Relaxed structures: Fm-3m Cu(111) on Fm-3m ZrC(100)

12 cells of Cu(111) on 6 of ZrC(100), with [10-1] along [01-3]; the film is strained by +3.6% and −3.2% in the plane and +0.1% along its normal. The learned potential PET-MAD placed the film on the substrate, for up to three pairs of terminations. DFT then relaxed up to 6 Å on each side of the interface, with the rest of the substrate held and the rest of the film rigid, and the same atoms of each slab alone.

The interface (C30Cu72Zr30), relaxed in r2SCAN+rVV10:
132
Lattice="3.3272 6.6543 0 -6.6543 6.6543 0 0 0 35.84" pbc="T T F"
C -1.665 4.987 7.032
C 1.662 4.988 7.032
C -4.992 8.315 7.032
C -1.665 8.315 7.032
C 1.662 8.315 7.032
C -1.665 11.642 7.032
Zr -0.003 3.326 7.108
Zr -3.33 6.654 7.108
Zr -0.003 6.654 7.108
Zr 3.324 6.654 7.108
Zr -3.33 9.981 7.108
Zr -0.003 9.981 7.108
Zr -1.665 1.665 9.4
C -0.003 3.325 9.363
Zr -4.992 4.992 9.4
Zr -1.665 4.992 9.4
Zr 1.662 4.992 9.4
C -3.33 6.652 9.363
C -0.003 6.652 9.363
C 3.324 6.652 9.363
Zr -4.992 8.319 9.4
Zr -1.665 8.319 9.4
C -3.33 9.98 9.363
C -0.003 9.98 9.363
Zr 0 0 11.721
C -1.664 1.664 11.721
Zr -3.327 3.327 11.721
Zr 0 3.327 11.721
C -4.991 4.991 11.721
C -1.664 4.991 11.721
C 1.664 4.991 11.721
Zr -3.327 6.654 11.721
Zr 0 6.654 11.721
C -4.991 8.318 11.721
C -1.664 8.318 11.721
Zr -3.327 9.982 11.721
Zr -1.663 4.981 14.049
Zr 1.664 4.98 14.038
Zr -4.991 8.328 14.035
Zr -1.663 8.326 14.049
C 0 0 14.08
Zr -1.663 1.665 14.057
C -3.326 3.326 14.099
C 0.01 3.326 14.109
C 0.004 6.644 14.067
C -3.331 6.664 14.066
C -3.337 9.981 14.11
Zr -1.664 11.642 14.057
Zr -0.001 0 16.303
Zr -0.009 6.648 16.28
Zr -3.318 6.66 16.277
Zr -0.003 3.322 16.373
C -4.982 5.01 16.392
C -1.678 5.002 16.412
C -1.646 8.301 16.414
C 1.654 8.297 16.404
Zr -3.323 9.982 16.375
Zr 0.002 9.978 16.373
C 1.664 4.988 16.567
C -4.991 8.319 16.576
Cu -4.727 5.428 18.387
Cu -2.068 5.418 18.404
Cu -1.255 7.903 18.425
Cu 1.384 7.874 18.418
Cu -3.893 12.116 18.636
Cu 0.555 1.172 18.658
Cu 1.648 3.317 18.732
Cu 0.385 5.451 18.653
Cu -3.71 7.835 18.67
Cu -0.9 3.329 18.923
Cu -2.49 9.997 18.936
Cu -3.369 3.37 19.011
Cu -3.419 6.267 20.528
Cu -5.907 6.306 20.612
Cu -0.94 6.321 20.558
Cu 1.562 6.341 20.658
Cu 0.199 8.464 20.733
Cu -0.643 1.842 20.769
Cu 0.435 4.108 20.789
Cu -4.811 8.542 20.773
Cu -2.304 8.474 20.759
Cu -3.76 10.779 20.8
Cu -2.075 4.145 20.856
Cu -1.27 10.796 20.872
Cu -4.637 7.08 22.73
Cu -2.149 7.067 22.741
Cu -1.879 2.656 22.794
Cu 0.616 2.663 22.805
Cu -3.297 4.909 22.814
Cu -0.788 4.907 22.79
Cu 1.697 4.907 22.788
Cu 0.338 7.083 22.765
Cu 2.842 7.085 22.771
Cu -3.537 9.316 22.8
Cu -1.045 9.301 22.794
Cu -2.475 11.568 22.81
Cu -3.102 3.471 24.826
Cu -0.607 3.471 24.826
Cu -4.488 5.689 24.826
Cu -1.993 5.689 24.826
Cu 0.502 5.689 24.826
Cu -5.875 7.907 24.826
Cu -3.379 7.907 24.826
Cu -0.884 7.907 24.826
Cu 1.612 7.907 24.826
Cu -4.765 10.125 24.826
Cu -2.27 10.125 24.826
Cu -3.656 12.343 24.826
Cu -0.429 2.039 26.857
Cu -1.815 4.257 26.857
Cu 0.68 4.257 26.857
Cu -5.697 6.475 26.857
Cu -3.201 6.475 26.857
Cu -0.706 6.475 26.857
Cu 1.789 6.475 26.857
Cu -4.588 8.693 26.857
Cu -2.092 8.693 26.857
Cu 0.403 8.693 26.857
Cu -3.479 10.911 26.857
Cu -0.983 10.911 26.857
Cu -0.253 0.603 28.88
Cu -1.639 2.821 28.88
Cu 0.856 2.821 28.88
Cu -3.026 5.039 28.88
Cu -0.53 5.039 28.88
Cu 1.965 5.039 28.88
Cu -4.412 7.257 28.88
Cu -1.916 7.257 28.88
Cu 0.579 7.257 28.88
Cu -3.303 9.476 28.88
Cu -0.808 9.476 28.88
Cu -2.194 11.694 28.88

The strained slab of Fm-3m Cu(111) alone (Cu72), relaxed in r2SCAN+rVV10:
72
Lattice="3.3272 6.6543 0 -6.6543 6.6543 0 0 0 24" pbc="T T F"
Cu -0.835 3.289 6.905
Cu -4.717 5.507 6.905
Cu -2.221 5.507 6.905
Cu 0.274 5.507 6.905
Cu -6.103 7.725 6.905
Cu -3.608 7.725 6.905
Cu -1.112 7.725 6.905
Cu 1.383 7.725 6.905
Cu -4.994 9.943 6.905
Cu -2.499 9.943 6.905
Cu -0.003 9.943 6.905
Cu -3.885 12.162 6.905
Cu -0.66 1.855 8.933
Cu -2.047 4.073 8.933
Cu 0.449 4.073 8.933
Cu -5.928 6.291 8.933
Cu -3.433 6.291 8.933
Cu -0.938 6.291 8.933
Cu 1.558 6.291 8.933
Cu -4.819 8.509 8.933
Cu -2.324 8.509 8.933
Cu 0.171 8.509 8.933
Cu -3.71 10.727 8.933
Cu -1.215 10.727 8.933
Cu -1.878 2.65 10.976
Cu 0.618 2.65 10.976
Cu -3.264 4.868 10.976
Cu -0.769 4.868 10.976
Cu 1.727 4.868 10.976
Cu -4.65 7.086 10.976
Cu -2.155 7.086 10.976
Cu 0.34 7.086 10.976
Cu 2.836 7.086 10.976
Cu -3.541 9.304 10.976
Cu -1.046 9.304 10.976
Cu -2.432 11.522 10.976
Cu -3.087 3.44 13.012
Cu -0.592 3.44 13.012
Cu -4.474 5.658 13.012
Cu -1.978 5.658 13.012
Cu 0.517 5.658 13.012
Cu -5.86 7.877 13.012
Cu -3.365 7.876 13.012
Cu -0.869 7.877 13.012
Cu 1.626 7.876 13.012
Cu -4.751 10.095 13.012
Cu -2.256 10.095 13.012
Cu -3.642 12.313 13.012
Cu -0.414 2.008 15.043
Cu -1.801 4.226 15.043
Cu 0.695 4.226 15.043
Cu -5.682 6.445 15.043
Cu -3.187 6.445 15.043
Cu -0.692 6.445 15.043
Cu 1.804 6.445 15.043
Cu -4.573 8.663 15.043
Cu -2.078 8.663 15.043
Cu 0.417 8.663 15.043
Cu -3.464 10.881 15.043
Cu -0.969 10.881 15.043
Cu -0.238 0.573 17.066
Cu -1.625 2.791 17.066
Cu 0.87 2.791 17.066
Cu -3.011 5.009 17.066
Cu -0.516 5.009 17.066
Cu 1.98 5.009 17.066
Cu -4.397 7.227 17.066
Cu -1.902 7.227 17.066
Cu 0.593 7.227 17.066
Cu -3.288 9.445 17.066
Cu -0.793 9.445 17.066
Cu -2.179 11.663 17.066
